Relaxed structures from a DFT study of one Ar atom in amorphous Si3N4

They can include metastable forms, forms that only their symmetry keeps from distorting, and reference structures, such as a clean host or a free molecule. Many lattices were held, and may come from another functional. Learned potentials proposed many of the starting structures, and made any amorphous part.

A cell of the film (64 N and 48 Si atoms), relaxed in r2SCAN+rVV10:
112
Lattice="10.3632 -0.0408 -0.1365 -0.0434 10.8633 -0.0032 -0.1375 -0.0039 10.6154" pbc="T T T"
Si 5.605 2.083 0.08
N 7.71 10.264 0.234
N 4.827 3.656 0.322
Si 1.394 8.937 0.343
Si 3.001 3.836 0.435
N 10.017 4.252 0.367
N 7.288 5.446 0.371
N 4.665 6.464 0.405
N 2.261 7.437 0.361
N 1.934 2.425 0.58
N 2.556 10.18 0.717
Si 0.138 2.654 0.939
Si 5.651 5.148 0.917
Si 9.011 7.827 0.894
N 10.29 8.969 1.086
N 8.979 1.813 1.291
Si 8.765 5 1.306
Si 2.3 0.899 1.386
Si 3.273 6.63 1.47
N 6.232 1.786 1.728
N 2.601 5.018 1.722
N 7.544 8.088 1.84
Si 7.301 9.786 1.835
N 9.55 6.481 1.912
Si 7.779 2.275 2.343
N 0.95 0.499 2.373
N 3.574 1.368 2.41
N 8.025 3.958 2.446
N 5.667 10.149 2.573
N 5.544 5.281 2.681
Si 0.028 9.91 2.661
Si 5.203 0.944 2.815
N 0.667 3.119 2.803
N 8.673 10.206 2.834
N 3.755 7.436 2.914
Si 1.71 4.474 3.144
Si 4.726 8.918 3.404
Si 6.911 4.643 3.487
Si -0.034 7.109 3.51
Si 7.533 7.549 3.5
Si 0.747 1.646 3.646
N 0.918 8.639 3.596
Si 4.94 6.483 3.783
N 7.824 1.631 3.935
Si 3.342 2.125 3.957
N 5.934 7.892 4.038
N 3.053 3.845 4.116
N 0.916 5.758 4.089
N 7.599 5.986 4.175
Si 8.637 0.212 4.255
N 4.87 1.517 4.425
N 9.051 7.864 4.422
N 10.233 0.549 4.567
N 3.607 9.546 4.552
N 6.472 3.649 4.747
N 2.016 1.598 4.871
Si 2.061 8.745 4.857
Si 7.707 2.592 5.353
N 4.544 5.825 5.524
Si 3.422 4.381 5.67
N 8.092 10.242 5.663
Si 8.112 6.254 5.795
Si 1.074 0.598 5.891
Si 0.984 5.907 5.85
N 2.148 7.311 5.886
Si 5.853 4.583 6.049
Si 8.854 8.697 5.954
Si 5.122 1.85 6.061
N 9.052 2.996 6.181
N 1.891 9.919 6.216
N 9.716 5.741 6.269
Si 3.741 10.001 6.265
N 6.748 1.615 6.491
N 7.563 7.742 6.518
N 4.596 3.451 6.553
N 2.088 4.785 6.65
N 7.23 5.125 6.732
Si 3.612 7.19 6.817
N 4.679 8.581 6.813
Si 7.299 0.121 6.888
N 4.224 0.686 6.9
Si 8.918 4.36 7.137
N 10.036 8.659 7.154
N 0.354 0.591 7.452
Si 6.296 8.277 7.494
Si 1.021 9.866 7.922
N 6.755 9.92 8.064
Si 1.901 3.94 8.16
N 2.198 2.278 8.256
Si 3.367 1.076 8.365
N 0.188 3.684 8.361
Si 0.414 1.91 8.547
N 3.395 7.081 8.533
N 2.65 10.383 8.595
N 8.492 5.001 8.728
Si 9.988 7.791 8.685
N 6.156 7.095 8.771
N 0.509 6.333 8.988
Si 10.035 4.829 9.386
Si 7.519 6.207 9.446
N 0.678 9.039 9.389
Si 2.119 6.429 9.522
N 2.438 4.718 9.606
N 6.778 1.387 9.72
Si 4.744 7.499 9.661
Si 6.307 10.428 9.676
N 9.924 1.477 9.825
N 8.675 7.479 9.831
N 4.244 1.028 9.926
N 4.934 9.253 10.011
Si 3.545 10.259 10.055
Si 8.378 1.019 10.478

A cell of the film (64 N and 48 Si atoms), relaxed in r2SCAN+rVV10:
112
Lattice="10.8971 -0.1097 -0.2311 -0.1104 10.5934 0.0363 -0.2316 0.0362 10.5687" pbc="T T T"
N 1.312 4.8 0.207
Si 5.338 6.645 0.228
N 8.594 1.461 0.394
Si 9.536 2.902 0.498
N 3.159 2.528 0.576
N 7.107 6.585 0.587
N 4.662 8.192 0.629
N 8.184 4.233 0.929
Si 7.909 8.215 1.146
N 0.247 8.201 1.182
Si 6.64 3.069 1.337
Si 1.565 9.365 1.388
N -0.017 2.856 1.776
N 4.706 6.094 1.782
Si 8.107 0.587 1.91
Si 0.981 4.371 1.869
Si 8.03 5.712 1.964
N 7.27 9.542 2.022
Si 3.541 2.976 2.138
N 8.917 7.166 2.107
N 1.249 0.194 2.216
N 6.91 1.741 2.34
N 5.226 3.558 2.253
Si 4.194 7.749 2.259
Si 10.618 7.152 2.351
N 2.662 8.55 2.475
N 2.483 4.24 2.721
N 0.018 5.507 2.728
Si 0.107 1.431 2.812
Si 5.495 5.106 2.936
N 9.479 0.497 3.027
N 3.782 1.494 3.004
N 7.171 5.259 3.314
Si 5.482 1.632 3.372
Si 2.38 0.585 3.503
N 5.328 8.029 3.594
Si 6.511 9.299 3.623
N 9.58 3.273 3.995
N 5.905 0.132 4.06
N 1.221 1.803 4.057
Si 10.415 4.694 4.069
N 0.29 7.955 4.059
Si 2.019 8.284 4.082
Si 2.931 5.104 4.255
N 2.987 6.845 4.395
N 4.811 5.257 4.488
Si 9.015 10.507 4.712
N 9.489 5.954 4.801
N 7.829 9.195 4.789
N 2.183 9.919 4.806
N 5.715 2.464 4.881
Si 7.784 5.532 4.988
Si 4.936 7.009 5.023
N 3.221 3.65 5.172
Si 1.746 2.877 5.282
N 0.943 4.504 5.327
Si 8.903 2.9 5.436
Si 10.455 7.287 5.355
Si 6.288 0.958 5.51
N 8.129 1.232 5.527
Si 4.847 3.733 5.554
N 6.746 6.771 5.577
N 10.42 10.208 5.784
N 7.789 4.105 5.986
Si 1.35 0.095 6.058
Si 7.648 8.085 6.184
N 1.925 1.693 6.454
N 1.022 7.098 6.508
N 9.325 7.924 6.511
N 4.317 7.587 6.557
N 5.74 0.309 6.845
Si 1.178 5.388 6.84
N 9.859 2.347 6.868
N 5.286 4.149 7.151
Si 2.679 7.226 7.196
Si 8.53 1.321 7.27
N 2.818 5.516 7.282
Si 9.893 9.351 7.279
Si 6.996 3.964 7.543
N 6.905 8.382 7.761
N 1.582 10.326 7.781
Si 5.27 7.876 7.979
N 8.707 10.388 7.964
Si 2.272 1.351 8.098
N 0.154 4.862 8.082
N 7.469 2.338 8.159
Si 4.204 5.054 8.187
Si 5.133 0.163 8.329
Si -0.213 3.175 8.371
N 7.293 5.13 8.629
N 4.501 9.202 8.715
N 3.889 1.319 8.787
N 2.377 7.805 8.795
Si 7.526 9.542 8.913
N 1.27 2.489 8.965
N -0.283 8.829 8.973
Si 1.348 9.15 8.966
N 4.886 6.469 9.057
N 3.6 4.057 9.388
N 6.516 0.101 9.468
Si 10.623 5.056 9.491
N 9.764 3.529 9.558
Si 7.109 1.651 9.691
Si 4.218 2.552 9.933
Si 3.445 8.705 9.91
Si 7.926 5.567 9.994
N 9.534 6.27 9.983
Si 2.081 3.613 10.057
Si 9.9 7.98 10.102
N 8.368 8.787 10.256
N 5.859 2.624 10.377
N 2.091 9.657 10.446

A cell of the film with one added Ar (1 Ar, 64 N and 48 Si atoms), relaxed in r2SCAN+rVV10:
113
Lattice="10.8971 -0.1097 -0.2311 -0.1104 10.5934 0.0363 -0.2316 0.0362 10.5687" pbc="T T T"
N 1.312 4.825 0.205
Si 5.343 6.645 0.225
N 8.527 1.527 0.44
Si 9.514 2.94 0.519
N 3.129 2.532 0.563
N 7.108 6.596 0.588
N 4.673 8.193 0.627
N 8.182 4.25 0.933
Si 7.914 8.229 1.143
N 0.25 8.192 1.177
Si 6.639 3.051 1.345
Si 1.576 9.345 1.402
N -0.027 2.866 1.789
N 4.708 6.093 1.777
Si 8.09 0.603 1.931
Si 0.979 4.374 1.866
Si 8.027 5.727 1.967
N 7.266 9.551 2.021
Si 3.532 2.971 2.128
N 8.914 7.179 2.114
N 1.261 0.171 2.25
N 5.215 3.555 2.244
Si 10.616 7.149 2.348
Si 4.205 7.747 2.253
N 6.893 1.744 2.378
N 2.671 8.534 2.483
N 2.482 4.24 2.716
N 0.016 5.505 2.73
Si 0.11 1.432 2.82
Si 5.495 5.098 2.927
N 9.479 0.498 3.027
N 3.773 1.492 3.002
N 7.17 5.254 3.31
Si 5.462 1.625 3.389
Si 2.38 0.577 3.525
N 5.332 8.023 3.59
Si 6.507 9.299 3.623
N 9.567 3.265 3.989
N 5.888 0.122 4.073
N 1.222 1.805 4.058
Si 10.411 4.681 4.069
N 0.292 7.952 4.053
Si 2.021 8.273 4.088
Si 2.947 5.105 4.24
N 2.987 6.836 4.401
N 4.816 5.251 4.481
Si 9.018 10.5 4.712
N 9.486 5.946 4.79
N 7.825 9.195 4.784
N 2.192 9.902 4.824
N 5.7 2.456 4.895
Si 7.784 5.524 4.984
Si 4.943 7.002 5.018
N 3.214 3.661 5.173
Si 1.744 2.877 5.283
Si 10.456 7.276 5.342
Si 8.901 2.894 5.435
N 0.917 4.482 5.351
Si 6.29 0.953 5.516
N 8.131 1.228 5.527
Si 4.841 3.734 5.558
N 6.745 6.765 5.569
N 10.425 10.193 5.781
N 7.787 4.101 5.988
Si 1.355 0.079 6.071
Si 7.644 8.08 6.174
N 1.958 1.671 6.425
N 1.028 7.097 6.492
N 9.318 7.904 6.489
N 4.32 7.576 6.551
Si 1.168 5.389 6.845
N 5.755 0.305 6.855
N 9.862 2.345 6.872
N 5.285 4.151 7.153
Si 2.683 7.215 7.181
Si 8.533 1.311 7.271
N 2.809 5.503 7.302
Si 9.892 9.318 7.265
Si 6.996 3.958 7.545
N 6.906 8.373 7.755
N 1.565 10.35 7.811
N 8.702 10.362 7.936
Si 5.269 7.882 7.972
Si 2.294 1.382 8.075
N 0.106 4.913 8.076
N 7.474 2.332 8.166
Si 4.216 5.066 8.192
Si 5.139 0.17 8.335
Si -0.209 3.218 8.35
N 7.288 5.117 8.64
N 4.503 9.21 8.71
N 3.899 1.338 8.781
N 2.396 7.8 8.776
N 1.343 2.619 8.86
N -0.271 8.744 8.931
Si 7.525 9.534 8.903
Si 1.353 9.127 8.959
N 4.896 6.485 9.052
N 3.651 4.1 9.437
N 6.526 0.097 9.472
Si 10.611 5.067 9.497
N 9.779 3.525 9.567
Si 7.097 1.655 9.699
Si 4.214 2.562 9.942
Si 3.454 8.693 9.905
Si 2.105 3.669 10.042
Si 7.913 5.569 10.004
N 9.517 6.263 10.006
Si 9.903 7.962 10.092
N 8.378 8.791 10.249
Ar -0.182 0.687 10.267
N 5.847 2.614 10.389
N 2.096 9.616 10.452

A cell of the film with one added Ar (1 Ar, 64 N and 48 Si atoms), relaxed in r2SCAN+rVV10:
113
Lattice="10.8971 -0.1097 -0.2311 -0.1104 10.5934 0.0363 -0.2316 0.0362 10.5687" pbc="T T T"
N 1.311 4.81 0.21
Si 5.327 6.571 0.223
N 8.6 1.466 0.387
Si 9.544 2.905 0.497
N 3.178 2.561 0.594
N 7.101 6.577 0.587
N 4.571 8.051 0.607
N 8.195 4.239 0.928
Ar 4.818 0.107 1.015
Si 7.903 8.216 1.143
N 0.227 8.212 1.184
Si 6.667 3.072 1.34
Si 1.559 9.356 1.387
N -0.009 2.859 1.777
N 4.728 6.025 1.801
Si 8.125 0.598 1.914
Si 0.978 4.384 1.872
Si 8.028 5.714 1.966
N 7.285 9.55 2.02
N 8.906 7.17 2.11
N 1.277 0.202 2.217
Si 3.527 2.994 2.17
N 5.242 3.511 2.302
Si 10.607 7.159 2.35
Si 4.164 7.676 2.264
N 6.959 1.772 2.367
N 2.65 8.528 2.47
N 2.473 4.262 2.734
N 0.007 5.513 2.726
Si 0.115 1.431 2.81
N 9.495 0.493 3.025
Si 5.516 5.071 2.968
N 3.756 1.576 3.118
N 7.187 5.243 3.323
Si 5.497 1.705 3.387
Si 2.381 0.605 3.532
N 5.326 8.028 3.573
Si 6.498 9.316 3.613
N 5.901 0.163 4.036
N 9.578 3.275 3.993
N 1.199 1.802 4.076
Si 10.413 4.695 4.066
N 0.285 7.964 4.053
Si 2.014 8.29 4.078
Si 2.932 5.109 4.268
N 2.995 6.852 4.386
N 4.815 5.256 4.505
Si 9.014 10.511 4.709
N 9.492 5.957 4.798
N 7.815 9.208 4.784
N 2.182 9.92 4.813
N 5.739 2.482 4.915
Si 7.794 5.535 4.993
Si 4.952 7.015 5.017
N 3.218 3.657 5.186
Si 1.742 2.882 5.288
N 0.94 4.507 5.325
Si 10.453 7.291 5.344
Si 8.904 2.903 5.434
Si 6.281 0.952 5.511
N 8.13 1.233 5.528
Si 4.843 3.735 5.574
N 6.751 6.776 5.569
N 10.419 10.209 5.78
N 7.801 4.115 5.992
Si 1.346 0.101 6.061
Si 7.645 8.095 6.174
N 1.923 1.699 6.46
N 1.021 7.097 6.486
N 9.321 7.928 6.496
N 4.327 7.596 6.55
N 5.697 0.279 6.821
Si 1.174 5.392 6.835
N 9.869 2.351 6.866
N 5.29 4.148 7.163
Si 2.684 7.225 7.156
Si 8.541 1.325 7.266
N 2.821 5.516 7.257
Si 9.89 9.349 7.269
Si 7.003 3.971 7.542
N 6.907 8.384 7.754
N 1.578 10.332 7.783
Si 5.275 7.872 7.981
N 8.712 10.391 7.957
Si 2.274 1.356 8.103
N 7.473 2.343 8.145
N 0.161 4.866 8.084
Si 4.198 5.056 8.174
Si 5.126 0.156 8.322
Si -0.207 3.178 8.372
N 7.306 5.135 8.627
N 2.361 7.792 8.748
N 10.602 8.707 8.728
N 4.512 9.19 8.749
N 3.893 1.331 8.786
Si 1.334 9.137 8.946
Si 7.53 9.544 8.903
N 1.272 2.49 8.978
N 4.891 6.451 9.039
N 6.533 0.119 9.431
N 3.591 4.068 9.382
Si 10.625 5.062 9.491
N 9.768 3.533 9.557
Si 7.118 1.666 9.678
Si 4.227 2.574 9.93
Si 3.413 8.636 9.884
Si 7.931 5.567 9.997
N 9.536 6.272 9.986
Si 2.08 3.62 10.067
Si 9.893 7.983 10.098
N 8.359 8.785 10.25
N 5.874 2.651 10.374
N 2.067 9.603 10.43

A cell of the film with one added Ar (1 Ar, 64 N and 48 Si atoms), relaxed in r2SCAN+rVV10:
113
Lattice="10.8971 -0.1097 -0.2311 -0.1104 10.5934 0.0363 -0.2316 0.0362 10.5687" pbc="T T T"
N 6.021 2.345 0.036
N 1.539 4.913 0.174
N 8.567 1.445 0.427
Si 5.269 6.677 0.435
Si 9.432 3.001 0.543
N 3.154 2.515 0.642
N 4.668 8.268 0.735
N 6.92 6.722 0.82
Si 7.844 8.145 1.127
N 8.142 4.008 1.229
N 0.239 8.29 1.194
Si 1.611 9.377 1.369
Si 6.687 2.969 1.524
N 0.018 2.899 1.682
Si 1.02 4.411 1.825
Si 7.948 5.683 1.785
N 4.524 6.096 1.913
N 8.971 7.069 1.941
Si 8.119 0.561 1.962
N 7.312 9.523 2.049
N 1.288 0.236 2.161
Si 3.578 2.946 2.204
N 5.242 3.553 2.336
Si 10.61 7.161 2.307
Si 4.162 7.796 2.313
N 6.904 1.645 2.54
N 2.627 8.565 2.521
N 0.092 5.529 2.728
Si 0.133 1.475 2.766
N 2.48 4.184 2.753
Si 5.476 5.137 2.947
N 9.521 0.511 3.048
N 3.8 1.448 3.05
N 7.135 5.368 3.245
Si 2.369 0.562 3.497
Si 5.458 1.522 3.532
N 5.316 8.035 3.621
Si 6.55 9.255 3.632
N 1.231 1.797 4.05
N 9.592 3.231 3.955
Si 10.391 4.678 4.023
N 0.224 7.984 4.043
Si 1.962 8.264 4.087
N 5.872 0.016 4.21
Si 2.972 5.099 4.213
N 2.918 6.812 4.4
N 4.815 5.244 4.527
Si 9.032 10.515 4.727
N 9.464 5.933 4.803
N 7.89 9.162 4.782
N 2.148 9.908 4.812
Si 7.739 5.536 4.869
Si 4.961 6.99 4.993
N 5.528 2.301 5.129
N 3.198 3.692 5.234
Si 1.731 2.874 5.276
N 0.857 4.43 5.338
Si 10.406 7.296 5.323
Si 8.832 2.883 5.359
N 6.74 6.778 5.54
N 8.083 1.205 5.604
Si 6.207 0.824 5.665
Si 4.831 3.769 5.66
N 7.595 4.009 5.714
N 10.418 10.28 5.836
Si 1.36 0.095 6.067
Si 7.69 8.036 6.183
N 0.987 7.063 6.425
N 4.216 7.701 6.442
N 1.879 1.71 6.481
N 9.365 7.96 6.567
Si 1.161 5.359 6.731
N 9.792 2.515 6.934
N 5.328 10.548 6.925
Si 2.621 7.208 7.087
N 5.334 4.378 7.216
Si 8.517 1.423 7.335
N 2.783 5.524 7.286
Si 5.176 8.802 7.304
Si 9.856 9.451 7.307
Si 7.084 4.109 7.373
N 6.829 8.45 7.644
N 1.721 10.28 7.751
N 8.023 5.375 7.918
N 8.609 10.451 7.965
Si 2.239 1.361 8.11
N 7.321 2.37 8.166
N 0.229 4.979 8.158
Si 4.125 5.154 8.313
Si 4.954 0.145 8.543
Si -0.217 3.249 8.497
N 4.236 9.17 8.654
N 3.829 1.35 8.841
Si 9.354 5.228 8.783
N 1.991 7.534 8.827
Si 7.473 9.509 8.885
N 1.217 2.473 9.031
N -0.293 9.19 9.047
Si 1.365 9.22 9.012
N 3.582 3.928 9.317
N 6.438 0.054 9.45
N 4.359 6.54 9.436
Si 0.856 6.103 9.503
N 9.639 3.654 9.563
N 10.143 6.507 9.608
Si 7.055 1.61 9.75
Ar 6.337 4.776 9.771
Si 3.514 8.235 9.863
Si 4.213 2.513 10.037
Si 2.11 3.567 10.094
Si 9.915 8.144 10.089
N 8.299 8.729 10.202
N 2.199 9.464 10.444

A cell of the film with one added Ar (1 Ar, 64 N and 48 Si atoms), relaxed in r2SCAN+rVV10:
113
Lattice="10.8971 -0.1097 -0.2311 -0.1104 10.5934 0.0363 -0.2316 0.0362 10.5687" pbc="T T T"
N 1.396 4.754 0.263
N 8.656 1.473 0.402
Si 5.184 6.148 0.42
N 4.521 7.775 0.499
N 3.267 2.742 0.593
Si 9.583 2.905 0.608
N 6.907 6.561 0.753
N 8.253 4.198 0.968
Si 7.779 8.111 1.042
N 0.245 8.237 1.172
Si 6.684 3.042 1.393
Si 1.614 9.35 1.377
N 0.064 2.855 1.802
Si 8.156 0.556 1.892
Si 1.031 4.395 1.933
Si 7.953 5.744 1.886
N 7.272 9.545 1.921
N 4.587 5.96 2.039
N 8.909 7.155 2.018
N 1.315 0.196 2.212
Si 3.582 3.006 2.201
Si 4.179 7.652 2.229
Si 10.593 7.179 2.33
N 6.972 1.708 2.388
N 5.288 3.502 2.374
N 2.695 8.545 2.486
N 0.047 5.53 2.749
Si 0.175 1.408 2.818
N 2.491 4.217 2.811
N 9.533 0.508 3.015
N 3.816 1.482 3.005
Si 5.537 5.055 3.086
N 7.223 5.236 3.323
Si 5.515 1.62 3.401
Si 2.421 0.578 3.525
N 5.375 8.026 3.506
Si 6.559 9.29 3.53
N 9.622 3.284 4.039
N 0.297 7.975 4.049
N 5.927 0.086 4.103
N 1.259 1.794 4.085
Si 10.436 4.724 4.088
Si 2.039 8.298 4.091
Si 2.938 5.101 4.316
N 3.012 6.842 4.404
N 4.857 5.251 4.632
N 7.934 9.183 4.637
Si 9.079 10.509 4.688
N 9.51 5.966 4.847
N 2.202 9.946 4.843
N 5.693 2.401 4.962
Si 7.793 5.556 4.98
Si 4.952 7.065 4.955
N 3.246 3.628 5.205
Si 1.748 2.904 5.295
N 1.006 4.562 5.32
Si 8.858 2.926 5.437
Si 10.49 7.311 5.357
N 6.782 6.83 5.549
Si 6.265 0.911 5.556
N 8.113 1.187 5.581
Si 4.854 3.707 5.626
N 10.463 10.27 5.804
N 7.702 4.101 5.942
Si 1.398 0.173 6.133
Si 7.733 8.153 6.057
N 4.266 7.961 6.317
N 1.059 7.121 6.495
N 9.372 7.99 6.511
N 1.841 1.814 6.551
N 5.424 0.226 6.842
Si 1.27 5.433 6.846
N 9.814 2.456 6.883
Si 2.769 7.345 7.09
N 2.955 5.65 7.217
Si 5.2 9.092 7.18
Si 8.596 1.336 7.292
N 5.243 4.022 7.256
Si 9.972 9.404 7.304
N 6.908 8.809 7.412
Si 6.97 3.93 7.532
N 1.673 10.438 7.831
N 7.431 2.286 8.128
N 0.32 4.811 8.129
N 8.849 10.472 8.063
Si 2.304 1.605 8.211
Si 10.632 3.066 8.201
Si 3.96 4.721 8.242
Ar 5.647 6.824 8.506
Si 5.093 0.345 8.564
N 7.458 5.08 8.558
N 2.895 3.475 8.704
N 2.454 7.845 8.691
N 4.498 9.346 8.697
Si 7.57 9.585 8.836
N 3.937 1.427 9
N -0.202 8.843 8.98
Si 1.432 9.22 8.96
N 0.884 2.197 9.253
N 6.581 0.137 9.46
N 9.692 3.711 9.642
Si 7.146 1.688 9.725
Si -0.035 5.265 9.746
Si 8.4 5.038 9.814
Si 3.511 8.618 9.839
Si 4.259 2.921 9.924
N 4.488 4.915 9.902
N 9.67 6.259 9.944
Si 1.875 3.381 10.091
Si 9.903 7.988 10.076
N 8.29 8.666 10.132
N 5.914 2.643 10.427
N 2.193 9.595 10.46

A cell of the film (64 N and 48 Si atoms), relaxed in r2SCAN+rVV10:
112
Lattice="10.8971 -0.1097 -0.2311 -0.1104 10.5934 0.0363 -0.2316 0.0362 10.5687" pbc="T T T"
N 1.379 4.763 0.277
Si 5.317 6.586 0.274
N 8.591 1.492 0.391
N 3.192 2.542 0.609
Si 9.534 2.921 0.584
N 4.664 8.176 0.638
N 6.984 6.697 0.76
N 8.193 4.222 0.912
Si 7.844 8.181 1.118
N 0.253 8.207 1.178
Si 6.623 3.074 1.365
Si 1.592 9.349 1.373
N 0.013 2.842 1.785
Si 8.112 0.585 1.915
Si 1.002 4.365 1.93
Si 7.953 5.786 1.863
N 4.607 6.065 1.851
N 7.279 9.567 1.992
N 8.936 7.173 2.075
N 1.272 0.192 2.207
Si 3.553 2.956 2.183
Si 4.187 7.74 2.243
N 5.227 3.535 2.317
Si 10.611 7.155 2.344
N 6.915 1.742 2.366
N 2.667 8.563 2.495
Si 0.131 1.404 2.821
N 2.485 4.193 2.773
N 0.04 5.503 2.756
Si 5.484 5.119 2.95
N 9.488 0.51 3.032
N 3.797 1.465 3.03
N 7.18 5.243 3.262
Si 5.489 1.616 3.421
Si 2.392 0.556 3.512
N 5.345 8.029 3.559
Si 6.538 9.279 3.578
N 9.578 3.257 4.005
N 5.921 0.095 4.086
N 1.229 1.774 4.085
Si 10.409 4.688 4.086
N 0.287 7.96 4.056
Si 2.018 8.268 4.086
Si 2.964 5.091 4.265
N 2.987 6.821 4.371
N 4.83 5.235 4.529
N 7.862 9.178 4.742
Si 9.022 10.497 4.708
N 9.488 5.946 4.819
N 2.18 9.915 4.829
Si 7.771 5.53 4.925
N 5.648 2.369 5.004
Si 4.949 7.014 4.965
N 3.219 3.631 5.189
Si 1.733 2.879 5.299
Si 8.845 2.908 5.423
N 0.925 4.485 5.358
Si 10.473 7.279 5.352
N 6.759 6.78 5.528
Si 6.252 0.866 5.56
N 8.094 1.197 5.581
Si 4.83 3.721 5.62
N 10.41 10.244 5.794
N 7.714 4.098 5.922
Si 1.341 0.116 6.063
Si 7.703 8.062 6.133
N 4.28 7.808 6.387
N 1.863 1.73 6.513
N 1.045 7.103 6.485
N 9.36 7.94 6.513
N 5.514 0.037 6.822
Si 1.26 5.41 6.819
N 9.815 2.435 6.891
Si 2.745 7.275 7.139
N 5.263 4.133 7.208
N 2.918 5.584 7.177
Si 8.561 1.343 7.297
Si 5.242 8.867 7.284
Si 9.916 9.372 7.298
Si 6.963 4.011 7.506
N 6.896 8.526 7.606
N 1.561 10.324 7.786
N 8.747 10.431 8.014
N 7.408 2.327 8.125
N 0.313 4.852 8.139
Si 2.177 1.351 8.151
Si 10.658 3.113 8.164
Si 4.17 5.064 8.261
Si 5.052 0.258 8.471
N 7.382 5.203 8.53
N 2.388 7.787 8.734
N 4.437 9.282 8.685
N 3.829 1.358 8.815
Si 7.528 9.539 8.891
N -0.271 8.832 8.986
Si 1.37 9.13 8.971
N 1.09 2.372 9.107
N 3.384 3.9 9.184
N 4.747 6.225 9.298
N 6.511 0.139 9.444
N 9.684 3.71 9.614
Si 7.097 1.69 9.695
Si 8.357 5.077 9.762
Si -0.055 5.277 9.757
Si 4.186 2.605 9.929
Si 3.493 8.568 9.867
N 9.642 6.263 9.96
Si 2.021 3.519 10.088
Si 9.882 7.992 10.108
N 8.33 8.762 10.22
N 5.834 2.663 10.381
N 2.137 9.586 10.435

A cell of the film (64 N and 48 Si atoms), relaxed in r2SCAN+rVV10:
112
Lattice="10.5257 -0.2302 0.1105 -0.2302 10.8892 -0.1151 0.1105 -0.1151 10.6351" pbc="T T T"
Si 10.056 1.04 0.239
N 3.931 6.184 0.248
Si 3.109 4.674 0.418
N 1.984 7.76 0.427
Si 0.918 6.399 0.548
N 8.134 8.812 0.466
Si 2.761 0.757 0.573
Si 5.401 6.745 0.805
N 1.11 1.263 0.984
N 6.418 5.393 0.994
Si 9.409 7.813 1.002
N 4.043 1.656 1.357
N 3.017 10.215 1.381
N 6.122 10.615 1.547
N 8.56 3.981 1.613
N 0.147 9.094 1.584
Si 6.918 9.072 1.643
N 9.107 1.102 1.691
Si 2.068 8.8 1.75
N 2.663 4.141 2.034
N 5.692 7.946 1.973
Si 4.689 0.224 2.086
Si 7.624 5.35 2.205
N 0.603 5.983 2.207
N 8.665 6.771 2.263
Si 7.732 0.425 2.453
Si 8.871 2.617 2.537
Si 3.592 2.8 2.575
Si 0.911 1.519 2.778
Si 1.398 4.738 3.053
N 2.946 8.104 3.127
Si 9.957 9.421 3.139
N 7.975 9.687 3.121
N 7.436 1.881 3.258
Si 4.714 7.884 3.341
N 10.482 2.84 3.372
Si 9.96 6.51 3.393
N 2.416 1.856 3.487
N 4.933 3.422 3.467
N 0.354 0.189 3.726
N 4.85 0.729 3.735
N 7.028 5.162 3.852
N 4.435 6.271 3.861
Si 5.906 2.083 3.99
N 10.309 8.042 4.058
Si 5.337 4.907 4.296
Si 2.886 6.864 4.437
N 1.784 5.568 4.566
N 5.436 8.875 4.568
Si 3.388 1.035 4.688
N 9.671 5.495 4.776
Si 7.143 9.315 4.807
Si 9.914 2.843 5.176
Si 8.097 4.956 5.234
N 2.852 10.396 5.283
N 9.334 1.27 5.494
Si 10.555 0.221 5.57
N 6.142 2.125 5.635
N 8.378 3.356 5.612
Si 10.014 8.128 5.723
N 8.213 8.2 5.671
Si 4.154 9.3 5.736
N 3.44 2.348 5.842
N 7.044 10.665 5.754
N 0.701 3.724 5.885
Si 0.466 5.532 5.917
N 3.238 7.778 5.892
Si 7.754 1.637 6.087
N 5.147 4.621 6.054
N -0.013 9.866 6.115
N 0.606 7.282 6.351
N 1.256 1.12 6.498
Si 4.92 2.906 6.468
Si 1.595 10.382 6.497
Si 1.893 2.708 6.553
N 7.643 5.705 6.676
Si 7.668 7.369 7.046
Si 5.998 5.544 7.221
Si 2.084 7.698 7.175
N 4.722 10.143 7.228
Si 6.437 10.625 7.346
N 5.944 7.3 7.393
N 7.554 1.216 7.783
N 2.099 9.369 7.783
N 0.122 5.363 7.868
N 4.927 2.398 8.093
N 2.232 3.362 8.128
N 2.523 6.539 8.419
N 8.753 7.654 8.43
Si 3.518 10.021 8.53
Si 1.609 4.964 8.631
N 6.831 9.541 8.659
N 5.967 4.813 8.768
Si 5.719 8.211 8.824
Si 3.436 2.381 8.95
Si 9.607 6.152 8.969
Si 8.316 1.435 9.253
Si 5.683 3.244 9.382
N 4.156 8.647 9.415
Si 8.345 9.193 9.41
N 3.211 0.646 9.473
N 9.263 -0.078 9.713
N 8.495 5.029 9.679
Si 6.942 5.608 9.917
Si 3.215 7.25 9.868
N 9.672 2.345 9.967
N 6.327 7.191 10.039
N 7.156 2.581 10.065
N 4.088 3.379 10.201
N 1.659 4.91 10.364
Si 8.569 3.546 10.531
N 10.257 6.75 10.452
